Relaxed structures: P-3m1 PdTe2(0001) on P212121 ZnO2H2(001)

5 cells of PdTe2(0001) on 3 of ZnO2H2(001), with [1-100] along [110]; the film is strained by +4.4% and −2.8% in the plane and −0.6% along its normal. The learned potential PET-MAD placed the film on the substrate, for up to three pairs of terminations. DFT then relaxed up to 6 Å on each side of the interface, with the rest of the substrate held and the rest of the film rigid, and the same atoms of each slab alone.

The interface (60 H, 60 O, 15 Pd, 30 Te and 30 Zn atoms), relaxed in r2SCAN+rVV10:
195
Lattice="4.7653 5.0583 0 -9.5306 5.0583 0 0 0 48" pbc="T T F"
O -0.652 2.112 6.566
O -5.417 7.17 6.566
O -0.652 7.17 6.566
H 0.257 2.001 6.888
H -4.508 7.06 6.888
H 0.257 7.06 6.888
H -5.903 3.343 7.248
H -1.137 3.343 7.248
H -5.903 8.401 7.248
Zn -6.404 5.851 7.372
Zn -1.639 5.851 7.372
Zn 3.126 5.851 7.372
O -6.281 4.066 7.886
O -1.516 4.066 7.886
O 3.249 4.066 7.886
O -7.92 6.621 8.293
O -3.155 6.621 8.293
O 1.611 6.621 8.293
H -4.943 4.262 8.883
H -0.177 4.262 8.883
H -8.348 5.934 8.853
H -3.583 5.934 8.853
H 1.182 5.934 8.853
H -4.942 9.321 8.883
Zn -2.74 3.237 9.177
Zn 2.025 3.237 9.177
Zn -2.74 8.295 9.177
O -4.226 4.454 9.54
O 0.54 4.454 9.54
O -4.226 9.512 9.54
O -1.846 3.112 10.914
O 2.92 3.112 10.914
O -1.846 8.171 10.914
Zn -5.109 4.324 11.277
Zn -0.343 4.324 11.277
Zn -5.109 9.382 11.277
H -1.213 1.645 11.502
H -5.978 6.704 11.502
H -1.213 6.704 11.502
H -2.562 3.228 11.592
H 2.203 3.228 11.592
H -2.562 8.287 11.592
O -0.863 0.943 12.105
O -5.628 6.001 12.105
O -0.863 6.001 12.105
O -3.903 3.472 12.575
O 0.863 3.472 12.575
O -3.903 8.53 12.575
H -6.969 5.758 13.088
H -2.203 5.758 13.088
H 2.562 5.758 13.088
H -3.55 4.183 13.172
H 1.215 4.183 13.172
H -3.55 9.241 13.172
Zn 0.344 1.797 13.404
Zn -4.421 6.856 13.404
Zn 0.344 6.856 13.404
O -7.691 5.635 13.761
O -2.926 5.635 13.761
O 1.839 5.635 13.761
O -0.543 1.953 15.139
O -5.309 7.011 15.139
O -0.543 7.011 15.139
Zn -6.804 5.79 15.496
Zn -2.039 5.79 15.496
Zn 2.727 5.79 15.496
H -5.933 3.404 15.727
H -1.167 3.404 15.727
H -5.933 8.463 15.727
H 0.179 1.83 15.812
H -4.586 6.888 15.812
H 0.179 6.888 15.812
O -6.285 4.115 16.325
O -1.52 4.115 16.325
O 3.245 4.115 16.325
O -8.011 6.644 16.795
O -3.245 6.644 16.795
O 1.52 6.644 16.795
H -4.945 4.359 17.308
H -0.179 4.359 17.308
H -4.945 9.417 17.308
H -8.363 5.934 17.393
H -3.598 5.934 17.393
H 1.167 5.934 17.393
Zn -2.727 3.261 17.624
Zn 2.039 3.261 17.624
Zn -2.727 8.319 17.624
O -4.222 4.482 17.981
O 0.543 4.482 17.981
O -4.222 9.54 17.981
O -1.839 3.106 19.359
O 2.926 3.106 19.359
O -1.839 8.164 19.359
Zn -5.109 4.326 19.716
Zn -0.344 4.326 19.716
Zn -5.109 9.385 19.716
H -1.215 1.654 19.947
H -5.981 6.712 19.947
H -1.215 6.712 19.947
H -2.562 3.228 20.032
H 2.203 3.228 20.032
H -2.562 8.287 20.032
O -0.863 0.943 20.545
O -5.628 6.001 20.545
O -0.863 6.001 20.545
O -3.903 3.472 21.015
O 0.863 3.472 21.015
O -3.903 8.53 21.015
H -2.246 5.793 21.493
H -3.559 4.189 21.606
H 1.206 4.169 21.625
H 2.56 5.743 21.612
H -6.981 5.767 21.561
H -3.56 9.231 21.62
Zn 0.336 1.793 21.84
Zn 0.358 6.849 21.835
Zn -4.464 6.88 21.854
O -7.691 5.657 22.242
O -2.965 5.668 22.163
O 1.841 5.627 22.282
O -0.555 1.921 23.578
O -0.564 7.009 23.551
O -5.329 7.075 23.597
Zn -2.06 5.799 23.875
Zn -6.777 5.814 23.959
Zn 2.719 5.793 24.027
H -1.344 3.356 24.128
H 0.162 1.82 24.244
H -5.921 3.453 24.193
H -4.59 6.939 24.245
H 0.154 6.889 24.219
H -5.924 8.519 24.389
O -1.784 4.059 24.66
O -6.313 4.129 24.798
O 3.251 4.164 24.987
O -3.241 6.646 25.188
O -7.964 6.701 25.267
O 1.483 6.668 25.265
H -0.486 4.429 25.669
H -3.612 5.92 25.778
H 0.977 5.944 25.764
H -8.283 5.97 25.84
Zn 1.718 3.429 25.939
H -5.031 4.522 25.935
Zn -2.979 3.327 26.016
Zn -2.585 8.18 26.113
H -4.845 9.347 26.128
O 0.302 4.636 26.221
O -4.245 4.656 26.509
O -3.961 9.488 26.547
Te -1.185 7.548 28.357
Te -4.916 6.541 28.5
Te -1.947 3.464 28.558
Te 1.893 4.401 28.631
Te -8.785 5.505 28.583
Pd -6.472 4.751 29.805
Pd -2.662 5.808 29.812
Pd 1.21 6.809 29.837
Pd 0.234 2.772 29.991
Pd -5.461 8.785 29.978
Te -4.199 4.054 31.133
Te -7.072 7.031 31.19
Te -3.223 8.061 31.21
Te -1.323 1.038 31.286
Te -0.433 5.236 31.281
Te -1.985 3.278 33.632
Te 1.828 4.29 33.632
Te -8.656 5.301 33.632
Te -4.844 6.313 33.632
Te -1.031 7.325 33.632
Pd 0.253 2.549 34.988
Pd -6.418 4.572 34.988
Pd -2.606 5.584 34.988
Pd 1.206 6.595 34.988
Pd -5.465 8.619 34.988
Te -1.319 0.807 36.342
Te -4.179 3.842 36.342
Te -0.366 4.853 36.342
Te -7.038 6.877 36.342
Te -3.226 7.888 36.342
Te -1.943 3.1 38.77
Te 1.869 4.112 38.77
Te -8.615 5.124 38.77
Te -4.803 6.135 38.77
Te -0.99 7.147 38.77
Pd 0.294 2.369 40.102
Pd -6.378 4.393 40.102
Pd -2.566 5.404 40.102
Pd 1.247 6.416 40.102
Pd -5.425 8.439 40.102
Te -4.139 3.657 41.447
Te -0.326 4.668 41.447
Te 3.486 5.68 41.447
Te -6.998 6.692 41.447
Te -3.186 7.703 41.447

The strained slab of P-3m1 PdTe2(0001) alone (15 Pd and 30 Te atoms), relaxed in r2SCAN+rVV10:
45
Lattice="4.7653 5.0583 0 -9.5306 5.0583 0 0 0 26.88" pbc="T T F"
Te -2.026 3.467 6.979
Te 1.786 4.481 6.98
Te -8.698 5.492 6.98
Te -4.888 6.505 6.979
Te -1.074 7.516 6.98
Pd 0.209 2.732 8.328
Pd -6.461 4.756 8.328
Pd -2.651 5.768 8.326
Pd 1.162 6.778 8.326
Pd -5.508 8.803 8.328
Te -1.367 0.991 9.657
Te -4.226 4.026 9.657
Te -0.415 5.038 9.658
Te -7.085 7.062 9.656
Te -3.272 8.073 9.658
Te -1.983 3.268 12.086
Te 1.829 4.28 12.086
Te -8.654 5.292 12.086
Te -4.842 6.303 12.086
Te -1.03 7.315 12.086
Pd 0.255 2.539 13.442
Pd -6.417 4.562 13.442
Pd -2.604 5.574 13.442
Pd 1.208 6.586 13.442
Pd -5.463 8.609 13.442
Te -1.318 0.797 14.796
Te -4.177 3.832 14.796
Te -0.365 4.844 14.796
Te -7.036 6.867 14.796
Te -3.224 7.879 14.796
Te -1.942 3.091 17.223
Te 1.87 4.102 17.223
Te -8.613 5.114 17.223
Te -4.801 6.126 17.223
Te -0.989 7.137 17.223
Pd 0.295 2.36 18.556
Pd -6.376 4.383 18.556
Pd -2.564 5.395 18.556
Pd 1.248 6.407 18.556
Pd -5.423 8.43 18.556
Te -4.137 3.647 19.901
Te -0.325 4.659 19.901
Te 3.487 5.67 19.901
Te -6.996 6.682 19.901
Te -3.184 7.694 19.901
